Relaxed structures from a DFT study of the Σ55 (756)[11-2] symmetric tilt grain boundary in fcc Cu

They can include metastable forms and reference structures, such as a clean host or a free molecule. Learned potentials proposed many of the starting structures, and made any amorphous part.

One form of the boundary (Cu142), relaxed in r2SCAN:
142
Lattice="4.3793 0 0 1.4598 15.31 0 0 0 24.5987" pbc="T T T"
Cu 1.492 10.097 0.014
Cu 3.682 8.847 0.165
Cu 1.455 7.576 0.301
Cu 3.608 6.317 0.434
Cu 1.421 5.067 0.606
Cu 3.649 3.828 0.841
Cu 1.498 2.588 1.077
Cu 3.691 1.338 1.249
Cu 1.465 0.079 1.382
Cu 5.077 14.118 1.518
Cu 2.887 12.868 1.669
Cu 5.101 11.615 1.867
Cu 2.943 10.373 2.065
Cu 5.133 9.13 2.223
Cu 2.914 7.882 2.321
Cu 0.684 6.605 2.455
Cu 2.872 5.338 2.644
Cu 0.728 4.089 2.905
Cu 2.967 2.855 3.149
Cu 0.761 1.633 3.327
Cu 2.917 0.37 3.407
Cu 2.147 14.413 3.525
Cu 4.323 13.124 3.703
Cu 2.161 11.87 3.899
Cu 4.397 10.636 4.161
Cu 2.196 9.435 4.321
Cu 2.154 6.92 4.427
Cu 4.363 8.162 4.376
Cu 4.307 5.613 4.629
Cu 2.202 4.343 4.941
Cu 2.187 1.919 5.417
Cu 4.394 3.21 5.394
Cu 4.352 0.654 5.47
Cu 3.6 14.688 5.508
Cu 1.42 13.373 5.661
Cu 3.533 12.076 5.948
Cu 1.405 8.425 6.448
Cu 3.591 9.653 6.435
Cu 1.408 5.952 6.461
Cu 3.594 7.129 6.453
Cu 1.364 10.967 6.464
Cu 2.865 0.77 7.535
Cu 0.672 1.998 7.547
Cu 2.824 3.312 7.518
Cu 4.328 13.607 7.521
Cu 2.134 14.784 7.53
Cu 0.613 4.421 8.034
Cu 2.88 5.718 8.321
Cu 0.68 7.033 8.474
Cu 2.892 8.309 8.513
Cu 5.107 9.574 8.566
Cu 2.934 10.865 8.588
Cu 5.121 11.998 9.041
Cu 2.847 13.268 9.353
Cu 1.444 0.507 9.607
Cu 5.074 14.575 9.555
Cu 3.656 1.78 9.662
Cu 1.478 2.981 9.821
Cu 3.621 4.215 10.083
Cu 1.403 5.469 10.28
Cu 3.607 6.758 10.457
Cu 1.457 8.025 10.575
Cu 3.681 9.288 10.655
Cu 1.507 10.51 10.833
Cu 3.647 11.744 11.077
Cu 1.412 12.993 11.339
Cu 3.604 14.26 11.527
Cu 4.374 0.227 11.662
Cu 2.213 1.475 11.759
Cu 4.403 2.718 11.918
Cu 2.181 3.96 12.116
Cu 4.347 5.213 12.313
Cu 2.157 6.463 12.464
Cu 4.384 7.734 12.6
Cu 2.231 8.993 12.733
Cu 4.418 10.243 12.906
Cu 2.19 11.483 13.141
Cu 4.341 12.722 13.376
Cu 2.148 13.972 13.548
Cu 4.374 15.231 13.681
Cu 0.762 1.192 13.817
Cu 2.952 2.442 13.969
Cu 0.738 3.695 14.166
Cu 2.896 4.937 14.364
Cu 0.706 6.18 14.523
Cu 2.925 7.428 14.62
Cu 5.155 8.705 14.755
Cu 2.967 9.972 14.943
Cu 5.111 11.221 15.205
Cu 2.872 12.455 15.449
Cu 5.078 13.677 15.626
Cu 2.922 14.94 15.707
Cu 3.692 0.897 15.824
Cu 1.516 2.186 16.002
Cu 3.678 3.44 16.198
Cu 1.442 4.674 16.46
Cu 3.643 5.875 16.62
Cu 1.476 7.148 16.675
Cu 3.685 8.39 16.726
Cu 1.532 9.697 16.928
Cu 3.637 10.967 17.24
Cu 1.445 12.1 17.694
Cu 3.652 13.391 17.716
Cu 2.239 0.622 17.807
Cu 1.487 14.656 17.769
Cu 4.419 1.937 17.961
Cu 2.306 3.234 18.247
Cu 2.248 5.657 18.734
Cu 4.434 6.886 18.747
Cu 4.475 4.343 18.764
Cu 2.245 8.181 18.752
Cu 4.431 9.358 18.76
Cu 3.705 0.526 19.829
Cu 1.511 1.703 19.821
Cu 3.015 11.999 19.817
Cu 5.167 13.312 19.847
Cu 2.974 14.541 19.834
Cu 5.226 10.889 20.334
Cu 2.959 9.592 20.62
Cu 2.947 7.001 20.812
Cu 5.159 8.277 20.774
Cu 2.905 4.445 20.887
Cu 0.732 5.736 20.865
Cu 0.718 3.312 21.341
Cu 2.992 2.042 21.653
Cu 0.765 0.735 21.855
Cu 4.395 14.803 21.906
Cu 2.183 13.53 21.961
Cu 4.361 12.329 22.121
Cu 2.218 11.095 22.383
Cu 4.436 9.842 22.579
Cu 2.232 8.552 22.757
Cu 4.382 7.285 22.874
Cu 2.158 6.022 22.955
Cu 4.332 4.8 23.132
Cu 2.192 3.566 23.376
Cu 4.427 2.317 23.638
Cu 2.235 1.05 23.826
Cu 1.465 15.083 23.961
Cu 3.626 13.835 24.058
Cu 1.436 12.592 24.217
Cu 3.658 11.35 24.415

One form of the boundary (Cu144), relaxed in r2SCAN:
144
Lattice="4.3793 0 0 1.4598 15.31 0 0 0 24.9351" pbc="T T T"
Cu 1.889 13.468 0.179
Cu 4.107 12.218 0.409
Cu 1.92 10.97 0.591
Cu 1.84 8.464 0.742
Cu 4.081 9.721 0.698
Cu 1.737 5.951 0.796
Cu 3.973 7.204 0.767
Cu 3.891 4.685 0.91
Cu 1.711 3.424 1.108
Cu 3.946 2.169 1.401
Cu 1.814 0.931 1.668
Cu 5.456 15.014 1.952
Cu 3.298 13.738 2.215
Cu 5.517 12.491 2.467
Cu 3.339 11.255 2.688
Cu 1.024 7.513 2.84
Cu 3.259 8.759 2.826
Cu 1.116 10.022 2.797
Cu 0.973 5.001 2.902
Cu 3.176 6.245 2.863
Cu 3.148 3.718 3.096
Cu 1.05 2.46 3.39
Cu 3.242 1.319 3.845
Cu 1.049 0.046 3.912
Cu 4.756 14.027 4.217
Cu 2.529 12.729 4.55
Cu 2.426 5.184 4.937
Cu 4.622 6.467 4.92
Cu 2.455 7.707 4.917
Cu 4.674 8.984 4.915
Cu 2.514 10.248 4.905
Cu 4.716 11.549 4.89
Cu 4.63 4.009 4.951
Cu 1.592 1.675 5.858
Cu 3.889 0.293 6.017
Cu 3.179 14.505 5.994
Cu 3.741 2.659 6.602
Cu 1.639 3.931 6.882
Cu 3.842 5.19 6.962
Cu 1.684 6.451 6.98
Cu 3.915 7.718 6.992
Cu 1.77 8.992 6.996
Cu 4.002 10.262 7.016
Cu 1.836 11.561 7.03
Cu 4.019 12.741 7.384
Cu 1.747 13.992 7.806
Cu 3.97 15.306 8.083
Cu 0.313 1.18 8.268
Cu 2.414 2.416 8.617
Cu 4.568 3.662 8.825
Cu 2.399 4.944 8.984
Cu 4.625 6.204 9.046
Cu 2.483 7.467 9.062
Cu 4.732 8.725 9.087
Cu 2.595 9.986 9.123
Cu 4.817 11.234 9.236
Cu 2.602 12.454 9.487
Cu 4.733 13.699 9.799
Cu 2.516 14.955 10.076
Cu 3.228 0.886 10.35
Cu 0.986 2.128 10.608
Cu 3.151 3.384 10.844
Cu 0.963 4.64 10.999
Cu 3.19 5.904 11.099
Cu 1.054 7.161 11.139
Cu 3.301 8.418 11.157
Cu 1.168 9.681 11.211
Cu 3.386 10.933 11.333
Cu 1.181 12.178 11.552
Cu 3.32 13.422 11.826
Cu 5.473 14.662 12.111
Cu 1.791 0.603 12.377
Cu 3.95 1.842 12.647
Cu 1.732 3.093 12.877
Cu 3.919 4.34 13.059
Cu 1.758 5.589 13.166
Cu 3.999 6.846 13.21
Cu 1.866 8.106 13.235
Cu 4.102 9.359 13.264
Cu 1.948 10.625 13.378
Cu 4.128 11.887 13.576
Cu 1.893 13.142 13.869
Cu 4.025 14.38 14.136
Cu 0.383 0.296 14.419
Cu 2.541 1.573 14.682
Cu 0.322 2.819 14.935
Cu 2.5 4.055 15.155
Cu 4.723 5.288 15.265
Cu 2.58 6.551 15.294
Cu 4.815 7.797 15.307
Cu 2.663 9.065 15.331
Cu 4.866 10.309 15.37
Cu 2.691 11.592 15.563
Cu 4.789 12.85 15.858
Cu 2.597 13.991 16.313
Cu 4.79 15.264 16.38
Cu 1.083 1.283 16.684
Cu 3.31 2.581 17.017
Cu 1.123 3.761 17.358
Cu 3.325 5.062 17.372
Cu 1.165 6.326 17.382
Cu 3.384 7.603 17.385
Cu 1.217 8.843 17.388
Cu 3.413 10.126 17.405
Cu 1.209 11.301 17.419
Cu 4.247 13.635 18.325
Cu 2.66 0.805 18.462
Cu 1.95 15.017 18.484
Cu 2.098 12.651 19.07
Cu 4.2 11.379 19.349
Cu 4.155 8.859 19.448
Cu 1.997 10.12 19.43
Cu 4.003 3.749 19.497
Cu 1.837 5.048 19.484
Cu 4.069 6.318 19.464
Cu 1.924 7.592 19.459
Cu 1.821 2.569 19.852
Cu 4.092 1.319 20.274
Cu 1.869 0.004 20.551
Cu 5.526 14.13 20.735
Cu 3.425 12.894 21.084
Cu 1.271 11.648 21.293
Cu 3.356 7.843 21.53
Cu 1.214 9.106 21.513
Cu 3.44 10.366 21.451
Cu 3.244 5.324 21.591
Cu 1.107 6.585 21.555
Cu 1.022 4.076 21.703
Cu 3.237 2.856 21.954
Cu 1.106 1.611 22.267
Cu 3.323 0.355 22.543
Cu 2.611 14.424 22.818
Cu 4.853 13.182 23.076
Cu 2.688 11.926 23.312
Cu 4.876 10.67 23.466
Cu 2.538 6.892 23.625
Cu 4.785 8.149 23.607
Cu 2.649 9.406 23.566
Cu 4.671 5.629 23.679
Cu 2.453 4.377 23.8
Cu 4.658 3.132 24.02
Cu 2.519 1.888 24.293
Cu 0.366 0.648 24.579
Cu 4.048 14.707 24.845

One form of the boundary (Cu140), relaxed in r2SCAN:
140
Lattice="4.3793 0 0 1.4598 15.31 0 0 0 24.3028" pbc="T T T"
Cu 1.078 8.296 0.071
Cu 3.302 7.072 0.347
Cu 1.155 5.827 0.597
Cu 3.379 4.59 0.829
Cu 1.194 3.345 0.991
Cu 1.112 0.814 1.128
Cu 3.353 2.087 1.078
Cu 4.702 14.852 1.167
Cu 2.45 13.559 1.259
Cu 4.62 12.282 1.391
Cu 2.445 11.026 1.619
Cu 4.681 9.789 1.866
Cu 2.496 8.581 2.157
Cu 4.72 7.313 2.405
Cu 2.57 6.079 2.667
Cu 4.805 4.843 2.932
Cu 0.385 2.353 3.138
Cu 2.604 3.624 3.09
Cu 2.535 1.098 3.163
Cu 3.923 13.862 3.215
Cu 1.761 15.124 3.188
Cu 1.689 12.55 3.389
Cu 3.943 11.287 3.634
Cu 1.751 10.146 4.092
Cu 3.936 8.877 4.168
Cu 1.786 7.583 4.434
Cu 3.951 6.295 4.747
Cu 1.752 0.017 5.212
Cu 3.965 1.276 5.213
Cu 1.797 2.56 5.211
Cu 3.996 3.832 5.195
Cu 1.785 5.134 5.174
Cu 3.204 12.839 5.226
Cu 5.387 14.038 5.222
Cu 4.515 10.476 6.14
Cu 4.621 7.986 6.276
Cu 2.414 9.102 6.294
Cu 2.3 11.476 6.868
Cu 4.599 12.755 7.137
Cu 3.211 0 7.241
Cu 2.44 14.033 7.219
Cu 1.062 1.277 7.263
Cu 3.287 2.56 7.278
Cu 1.121 3.832 7.308
Cu 3.31 5.131 7.326
Cu 1.099 6.295 7.748
Cu 3.203 7.539 8.14
Cu 1.03 8.829 8.385
Cu 3.213 10.015 8.578
Cu 5.335 11.247 8.899
Cu 3.129 12.499 9.073
Cu 5.359 13.798 9.203
Cu 4.009 1.048 9.302
Cu 3.224 15.078 9.267
Cu 1.87 2.315 9.352
Cu 4.092 3.58 9.415
Cu 1.912 4.813 9.572
Cu 4.053 6.033 9.855
Cu 1.802 7.268 10.16
Cu 3.96 8.512 10.426
Cu 1.746 9.741 10.687
Cu 3.894 10.984 10.912
Cu 1.697 12.243 11.093
Cu 3.913 13.509 11.194
Cu 2.581 0.764 11.327
Cu 1.782 14.791 11.265
Cu 0.445 2.04 11.394
Cu 2.665 3.304 11.507
Cu 0.466 4.547 11.686
Cu 2.619 5.777 11.944
Cu 4.761 7.014 12.222
Cu 2.537 8.238 12.498
Cu 4.684 9.483 12.748
Cu 2.46 10.72 12.981
Cu 4.645 11.965 13.142
Cu 2.486 13.223 13.23
Cu 1.137 0.458 13.319
Cu 4.727 14.496 13.28
Cu 3.389 1.751 13.411
Cu 1.22 3.028 13.542
Cu 3.394 4.284 13.771
Cu 1.158 5.522 14.018
Cu 3.343 6.729 14.309
Cu 1.119 7.997 14.557
Cu 3.269 9.231 14.818
Cu 1.035 10.467 15.084
Cu 3.235 11.686 15.242
Cu 4.078 0.186 15.339
Cu 5.454 12.957 15.29
Cu 3.304 14.212 15.314
Cu 1.917 1.448 15.366
Cu 4.15 2.76 15.54
Cu 1.896 4.024 15.785
Cu 4.088 5.164 16.243
Cu 1.904 6.433 16.32
Cu 4.053 7.727 16.586
Cu 1.888 9.015 16.899
Cu 4.054 10.176 17.326
Cu 1.843 11.478 17.347
Cu 0.452 1.272 17.373
Cu 2.635 2.471 17.377
Cu 4.042 12.75 17.363
Cu 1.874 14.034 17.364
Cu 4.087 15.293 17.363
Cu 1.324 4.834 18.291
Cu 3.425 6.209 18.445
Cu 1.218 7.324 18.427
Cu 3.539 3.834 19.019
Cu 1.24 2.555 19.288
Cu 1.168 0 19.393
Cu 3.399 1.277 19.37
Cu 2.552 12.75 19.43
Cu 4.777 14.033 19.414
Cu 2.529 10.179 19.477
Cu 4.718 11.478 19.46
Cu 4.74 9.015 19.899
Cu 2.636 7.771 20.291
Cu 4.809 6.481 20.537
Cu 2.626 5.295 20.729
Cu 0.504 4.063 21.05
Cu 2.71 2.811 21.224
Cu 2.615 0.232 21.418
Cu 0.48 1.512 21.355
Cu 3.969 12.995 21.503
Cu 1.83 14.262 21.454
Cu 1.747 11.73 21.566
Cu 3.927 10.497 21.723
Cu 1.786 9.277 22.006
Cu 4.037 8.042 22.311
Cu 1.879 6.798 22.578
Cu 4.093 5.569 22.838
Cu 1.945 4.326 23.064
Cu 4.142 3.067 23.245
Cu 1.926 1.801 23.345
Cu 4.057 0.519 23.416
Cu 5.394 13.27 23.545
Cu 3.258 14.546 23.479
Cu 3.174 12.006 23.658
Cu 5.373 10.763 23.837
Cu 3.22 9.533 24.095

The cleaved cell (Cu142), relaxed in r2SCAN:
142
Lattice="4.3793 0 0 1.4598 15.31 0 0 0 37.5987" pbc="T T F"
Cu 4.349 13.679 6.835
Cu 2.161 14.875 6.952
Cu 2.901 0.804 7.078
Cu 0.72 2.037 7.24
Cu 2.915 3.276 7.395
Cu 0.727 4.52 7.554
Cu 2.919 5.764 7.719
Cu 0.732 7.011 7.88
Cu 2.923 8.257 8.037
Cu 5.114 9.503 8.196
Cu 2.918 10.753 8.349
Cu 5.085 11.994 8.507
Cu 2.867 13.223 8.701
Cu 5.091 14.511 8.948
Cu 1.449 0.47 9.112
Cu 3.644 1.732 9.263
Cu 1.46 2.986 9.421
Cu 3.651 4.241 9.584
Cu 1.459 5.491 9.746
Cu 3.652 6.744 9.909
Cu 1.467 8 10.063
Cu 3.66 9.259 10.22
Cu 1.463 10.517 10.388
Cu 3.637 11.762 10.585
Cu 1.434 13 10.788
Cu 3.614 14.246 10.967
Cu 4.355 0.195 11.132
Cu 2.182 1.455 11.293
Cu 4.378 2.715 11.455
Cu 2.185 3.967 11.623
Cu 4.369 5.219 11.797
Cu 2.181 6.468 11.948
Cu 4.387 7.727 12.098
Cu 2.21 8.986 12.252
Cu 4.396 10.245 12.434
Cu 2.181 11.491 12.644
Cu 4.349 12.73 12.854
Cu 2.157 13.975 13.026
Cu 4.366 15.226 13.173
Cu 0.738 1.182 13.319
Cu 2.932 2.443 13.485
Cu 0.732 3.701 13.672
Cu 2.9 4.946 13.856
Cu 0.711 6.188 14.015
Cu 2.923 7.433 14.125
Cu 5.141 8.707 14.272
Cu 2.948 9.977 14.456
Cu 5.101 11.231 14.708
Cu 2.87 12.465 14.939
Cu 5.073 13.687 15.115
Cu 2.909 14.947 15.204
Cu 3.673 0.902 15.329
Cu 1.497 2.191 15.506
Cu 3.665 3.453 15.704
Cu 1.429 4.687 15.963
Cu 3.63 5.887 16.122
Cu 1.46 7.158 16.183
Cu 3.667 8.4 16.242
Cu 1.515 9.71 16.446
Cu 3.627 10.981 16.745
Cu 1.438 12.119 17.188
Cu 3.641 13.405 17.216
Cu 2.221 0.628 17.313
Cu 1.472 14.666 17.272
Cu 4.399 1.942 17.461
Cu 2.287 3.238 17.74
Cu 2.231 5.663 18.245
Cu 4.458 4.347 18.279
Cu 4.415 6.894 18.255
Cu 2.223 8.189 18.264
Cu 4.408 9.373 18.275
Cu 3.683 0.534 19.335
Cu 1.488 1.718 19.323
Cu 2.998 12.002 19.32
Cu 2.955 14.549 19.343
Cu 5.15 13.318 19.353
Cu 5.206 10.893 19.859
Cu 2.94 9.597 20.138
Cu 2.932 7.011 20.327
Cu 5.141 8.283 20.286
Cu 2.897 4.464 20.411
Cu 0.721 5.75 20.383
Cu 0.707 3.326 20.853
Cu 2.975 2.055 21.153
Cu 0.747 0.745 21.357
Cu 4.38 14.813 21.416
Cu 2.17 13.542 21.477
Cu 4.349 12.342 21.635
Cu 2.205 11.108 21.895
Cu 4.417 9.846 22.092
Cu 2.214 8.557 22.27
Cu 4.369 7.292 22.395
Cu 2.154 6.032 22.484
Cu 4.33 4.81 22.66
Cu 2.182 3.576 22.891
Cu 4.408 2.322 23.142
Cu 2.221 1.052 23.327
Cu 1.463 15.088 23.473
Cu 3.631 13.843 23.583
Cu 1.44 12.601 23.742
Cu 3.651 11.356 23.926
Cu 1.472 10.098 24.113
Cu 3.657 8.837 24.28
Cu 1.447 7.571 24.426
Cu 3.617 6.32 24.573
Cu 1.429 5.075 24.745
Cu 3.641 3.836 24.955
Cu 1.477 2.59 25.164
Cu 3.67 1.331 25.347
Cu 1.468 0.072 25.501
Cu 5.101 14.123 25.65
Cu 2.909 12.874 25.801
Cu 5.105 11.622 25.975
Cu 2.918 10.37 26.144
Cu 5.101 9.11 26.306
Cu 2.895 7.85 26.467
Cu 0.694 6.591 26.632
Cu 2.894 5.345 26.81
Cu 0.718 4.107 27.014
Cu 2.923 2.862 27.211
Cu 0.74 1.604 27.379
Cu 2.927 0.345 27.536
Cu 2.192 14.399 27.689
Cu 4.379 13.146 27.852
Cu 2.191 11.896 28.015
Cu 4.38 10.641 28.178
Cu 2.184 9.387 28.335
Cu 4.368 8.125 28.487
Cu 2.172 6.856 28.651
Cu 4.327 5.568 28.898
Cu 2.165 4.339 29.092
Cu 4.378 3.098 29.249
Cu 2.194 1.848 29.403
Cu 4.383 0.602 29.562
Cu 3.651 14.666 29.719
Cu 1.46 13.419 29.88
Cu 3.647 12.175 30.045
Cu 1.455 10.931 30.203
Cu 3.64 9.692 30.359
Cu 1.441 8.459 30.521
Cu 3.621 7.22 30.647
Cu 1.43 6.024 30.764
